Relaxed structures: Fm-3m Rh(111) on Imm2 Cu2GeTe3(101)

7 cells of Rh(111) on 1 of Cu2GeTe3(101), with [2-31] along [11-1]; the film is strained by +2.5% and +2.4% in the plane and −1.1% along its normal. The learned potential PET-MAD placed the film on the substrate, for up to three pairs of terminations. DFT then relaxed up to 6 Å on each side of the interface, with the rest of the substrate held and the rest of the film rigid, and the same atoms of each slab alone.

The interface (Cu8Ge4Rh42Te12), relaxed in r2SCAN+rVV10:
66
Lattice="7.2717 0 0 3.63 6.3009 0 0 0 38.4" pbc="T T F"
Te 7.251 0.052 7.106
Te 3.593 2.085 7.086
Te 7.313 4.241 7.08
Ge 4.849 4.207 7.897
Cu 4.845 0.038 7.986
Cu 8.465 2.137 7.981
Te 1.265 2.162 10.543
Te 8.396 6.283 10.546
Te 4.787 4.301 10.634
Ge 6.072 2.075 11.376
Cu 2.389 0.084 11.462
Cu 9.637 4.272 11.462
Te 2.4 0.045 14.01
Te 6.045 2.153 14.039
Te 9.686 4.241 14.005
Cu 7.269 4.269 14.749
Cu 3.605 2.141 14.755
Ge 7.269 0.008 15.187
Te 3.683 1.858 17.327
Te 7.46 4.111 17.291
Cu 1.4 2.283 18.54
Cu 8.327 6.16 18.532
Te 3.938 6.118 18.557
Ge 5.399 3.219 18.746
Rh 4.096 1.718 20.51
Rh 1.565 0.878 20.642
Rh 6.796 2.651 20.59
Rh 4.608 4.518 20.557
Rh 9.317 3.558 20.666
Rh 7.234 5.336 20.666
Rh 9.774 6.262 20.663
Rh 5.162 2.96 22.732
Rh 4.617 0.282 22.771
Rh 7.239 1.155 22.787
Rh 2.581 2.078 22.762
Rh 7.762 3.86 22.779
Rh 3.087 4.766 22.782
Rh 5.679 5.66 22.776
Rh 3.068 0.584 24.92
Rh 5.681 1.455 24.904
Rh 8.282 2.369 24.908
Rh 3.623 3.278 24.913
Rh 6.208 4.157 24.901
Rh 8.792 5.074 24.913
Rh 4.129 5.964 24.914
Rh 1.528 0.871 27.086
Rh 4.124 1.771 27.086
Rh 6.72 2.671 27.086
Rh 9.317 3.571 27.086
Rh 4.641 4.471 27.086
Rh 7.237 5.371 27.086
Rh 9.834 6.271 27.086
Rh 4.639 0.271 29.226
Rh 7.235 1.171 29.226
Rh 2.559 2.072 29.226
Rh 5.155 2.972 29.226
Rh 7.752 3.872 29.226
Rh 3.076 4.772 29.226
Rh 5.672 5.672 29.226
Rh 3.08 0.568 31.324
Rh 5.676 1.468 31.324
Rh 8.272 2.369 31.324
Rh 3.597 3.269 31.324
Rh 6.193 4.169 31.324
Rh 8.789 5.069 31.324
Rh 4.114 5.969 31.324

The strained slab of Fm-3m Rh(111) alone (Rh42), relaxed in r2SCAN+rVV10:
42
Lattice="7.2717 0 0 3.63 6.3009 0 0 0 24" pbc="T T F"
Rh 1.534 0.853 6.673
Rh 4.13 1.753 6.673
Rh 6.726 2.653 6.673
Rh 2.051 3.553 6.673
Rh 4.647 4.454 6.673
Rh 7.243 5.354 6.673
Rh 9.839 6.254 6.673
Rh 4.648 0.255 8.771
Rh 7.244 1.156 8.771
Rh 2.569 2.056 8.771
Rh 5.165 2.956 8.771
Rh 7.761 3.856 8.771
Rh 3.086 4.756 8.771
Rh 5.682 5.656 8.771
Rh 3.09 0.558 10.909
Rh 5.686 1.458 10.909
Rh 8.282 2.358 10.909
Rh 3.607 3.258 10.909
Rh 6.203 4.158 10.909
Rh 8.799 5.058 10.909
Rh 4.124 5.958 10.909
Rh 1.534 0.859 13.089
Rh 4.13 1.759 13.089
Rh 6.726 2.659 13.089
Rh 2.05 3.559 13.089
Rh 4.647 4.459 13.089
Rh 7.243 5.359 13.089
Rh 9.839 6.26 13.089
Rh 4.644 0.259 15.229
Rh 7.24 1.16 15.229
Rh 2.565 2.06 15.229
Rh 5.161 2.96 15.229
Rh 7.757 3.86 15.229
Rh 3.082 4.76 15.229
Rh 5.678 5.66 15.229
Rh 3.085 0.556 17.327
Rh 5.682 1.456 17.327
Rh 8.278 2.357 17.327
Rh 3.602 3.257 17.327
Rh 6.199 4.157 17.327
Rh 8.795 5.057 17.327
Rh 4.119 5.957 17.327
